Relaxed structures: F-43m BeTe(110) on Fd-3m Ge(110)

3 cells of BeTe(110) on 3 of Ge(110), with [1-1-2] along [1-1-2]; the film is strained by +0.2% and +0.2% in the plane and +0.0% along its normal. The learned potential PET-MAD placed the film on the substrate, for up to three pairs of terminations. DFT then relaxed up to 6 Å on each side of the interface, with the rest of the substrate held and the rest of the film rigid, and the same atoms of each slab alone.

The interface (30 Be, 66 Ge, 6 H and 30 Te atoms), relaxed in r2SCAN+rVV10:
132
Lattice="4.0008 5.658 0 -8.0016 5.658 0 0 0 56" pbc="T T F"
H 0.011 1.942 7.286
H -6 5.136 7.283
H -1.999 5.136 7.283
H 2.002 5.136 7.283
H -3.99 7.6 7.286
H 0.011 7.6 7.286
Ge -3.997 2.852 8.528
Ge 0.004 2.852 8.528
Ge -1.997 4.229 8.528
Ge 2.004 4.229 8.528
Ge -3.997 8.509 8.528
Ge -1.997 9.887 8.528
Ge 0.004 1.418 10.499
Ge -5.998 5.659 10.5
Ge -1.997 5.659 10.5
Ge 2.004 5.659 10.5
Ge -3.997 7.076 10.499
Ge 0.004 7.076 10.499
Ge -3.999 2.829 12.502
Ge 0.002 2.829 12.502
Ge -5.999 4.246 12.502
Ge -1.998 4.246 12.502
Ge 2.003 4.246 12.502
Ge -3.999 8.487 12.502
Ge 0 1.415 14.503
Ge -6.001 5.658 14.503
Ge -2 5.658 14.503
Ge 2 5.658 14.503
Ge -4.001 7.072 14.503
Ge 0 7.072 14.503
Ge -4.001 2.829 16.503
Ge 0 2.829 16.503
Ge -6.001 4.244 16.503
Ge -2 4.244 16.503
Ge 2 4.244 16.503
Ge -4.001 8.487 16.503
Ge 0 1.415 18.503
Ge -6.001 5.658 18.503
Ge -2 5.658 18.503
Ge 2 5.658 18.503
Ge -4.001 7.072 18.503
Ge 0 7.072 18.503
Ge -4.001 2.829 20.504
Ge 0 2.829 20.504
Ge -6.001 4.244 20.504
Ge -2 4.244 20.504
Ge 2 4.244 20.504
Ge -4.001 8.487 20.504
Ge 0 1.415 22.504
Ge -6.001 5.658 22.504
Ge -2 5.658 22.504
Ge 2 5.658 22.504
Ge -4.001 7.072 22.504
Ge 0 7.072 22.504
Ge 0.026 2.873 24.508
Ge -2.032 4.224 24.538
Ge 2.051 4.25 24.466
Ge -3.994 8.452 24.519
Ge -0.043 8.475 24.482
Ge -2.023 9.911 24.514
Ge -0.053 6.874 26.331
Ge 2.093 5.74 26.361
Ge 0.052 1.512 26.539
Ge -6.008 5.675 26.523
Ge -2.111 5.561 26.602
Ge -4.02 7.105 26.571
Ge 0.014 8.394 28.165
Ge 0.097 3.21 28.367
Ge 2.174 4.604 28.447
Ge -2.073 9.676 28.357
Ge -4.165 8.431 28.634
Ge -2.108 4.264 28.757
Be 1.738 5.335 30.555
Te -0.003 7.076 30.593
Be -4.813 7.496 30.596
Be -3.249 3.844 30.741
Te -5.354 5.105 30.704
Te 1.028 2.964 30.911
Te 3.111 5.873 32.599
Be -1.445 6.546 32.612
Te -3.469 7.886 32.612
Be -2.825 10.232 32.629
Be -0.287 2.549 32.819
Te -2.075 4.186 32.764
Te -5.495 5.048 34.63
Be 1.832 5.471 34.629
Te -0.125 6.961 34.626
Be -4.799 7.394 34.626
Te 1.181 3.11 34.675
Be -3.491 3.662 34.661
Be -0.15 2.679 36.631
Te -2.151 4.094 36.631
Te 3.184 5.98 36.631
Be -1.484 6.451 36.631
Te -3.484 7.866 36.631
Be -2.817 10.223 36.631
Te 1.183 3.151 38.628
Be -3.484 3.622 38.628
Te -5.485 5.037 38.628
Be 1.85 5.508 38.628
Te -0.15 6.923 38.628
Be -4.818 7.394 38.628
Be -0.15 2.679 40.624
Te -2.151 4.094 40.624
Te 3.184 5.98 40.624
Be -1.484 6.451 40.624
Te -3.484 7.866 40.624
Be -2.817 10.223 40.624
Te 1.183 3.151 42.621
Be -3.484 3.622 42.621
Te -5.485 5.037 42.621
Be 1.85 5.508 42.621
Te -0.15 6.923 42.621
Be -4.818 7.394 42.621
Be -0.162 2.677 44.591
Te -2.158 4.092 44.614
Te 3.176 5.978 44.614
Be -1.495 6.449 44.591
Te -3.492 7.864 44.614
Be -2.829 10.221 44.591
Te 1.185 3.153 46.582
Te -5.483 5.038 46.582
Te -0.149 6.925 46.582
Be -3.478 3.627 46.657
Be 1.856 5.513 46.657
Be -4.812 7.399 46.657
Be -0.542 2.539 48.099
Be -1.876 6.311 48.099
Be -3.21 10.083 48.099
Te -2.253 4.056 48.731
Te 3.081 5.942 48.731
Te -3.587 7.828 48.731

The strained slab of F-43m BeTe(110) alone (30 Be and 30 Te atoms), relaxed in r2SCAN+rVV10:
60
Lattice="4.0008 5.658 0 -8.0016 5.658 0 0 0 32" pbc="T T F"
Te 1.073 3.102 6.895
Te -5.596 4.989 6.894
Te -0.261 6.874 6.894
Be -3.884 3.472 7.529
Be 1.451 5.357 7.53
Be -5.217 7.243 7.529
Be -0.153 2.673 8.969
Te -2.158 4.084 9.046
Te 3.177 5.97 9.046
Be -1.488 6.444 8.968
Te -3.492 7.856 9.047
Be -2.821 10.216 8.968
Te 1.165 3.137 11.011
Be -3.505 3.608 11.036
Te -5.503 5.022 11.011
Be 1.831 5.495 11.036
Te -0.169 6.908 11.01
Be -4.838 7.38 11.037
Be -0.159 2.668 13.006
Te -2.16 4.083 13.006
Te 3.175 5.969 13.006
Be -1.493 6.44 13.006
Te -3.493 7.855 13.006
Be -2.827 10.212 13.006
Te 1.174 3.14 15.002
Be -3.493 3.611 15.002
Te -5.494 5.026 15.002
Be 1.841 5.497 15.002
Te -0.159 6.912 15.002
Be -4.827 7.383 15.002
Be -0.159 2.668 16.999
Te -2.16 4.083 16.999
Te 3.175 5.969 16.999
Be -1.493 6.44 16.999
Te -3.493 7.855 16.999
Be -2.827 10.212 16.999
Te 1.174 3.14 18.996
Be -3.493 3.611 18.996
Te -5.494 5.026 18.996
Be 1.841 5.497 18.996
Te -0.159 6.912 18.996
Be -4.827 7.383 18.996
Be -0.171 2.666 20.966
Te -2.167 4.08 20.989
Te 3.167 5.967 20.989
Be -1.504 6.438 20.966
Te -3.501 7.853 20.989
Be -2.838 10.21 20.966
Te 1.176 3.141 22.957
Be -3.487 3.616 23.031
Te -5.492 5.027 22.957
Be 1.847 5.502 23.031
Te -0.158 6.913 22.957
Be -4.821 7.388 23.031
Be -0.552 2.528 24.474
Be -1.885 6.3 24.474
Be -3.219 10.072 24.474
Te -2.262 4.045 25.106
Te 3.072 5.931 25.106
Te -3.596 7.817 25.106
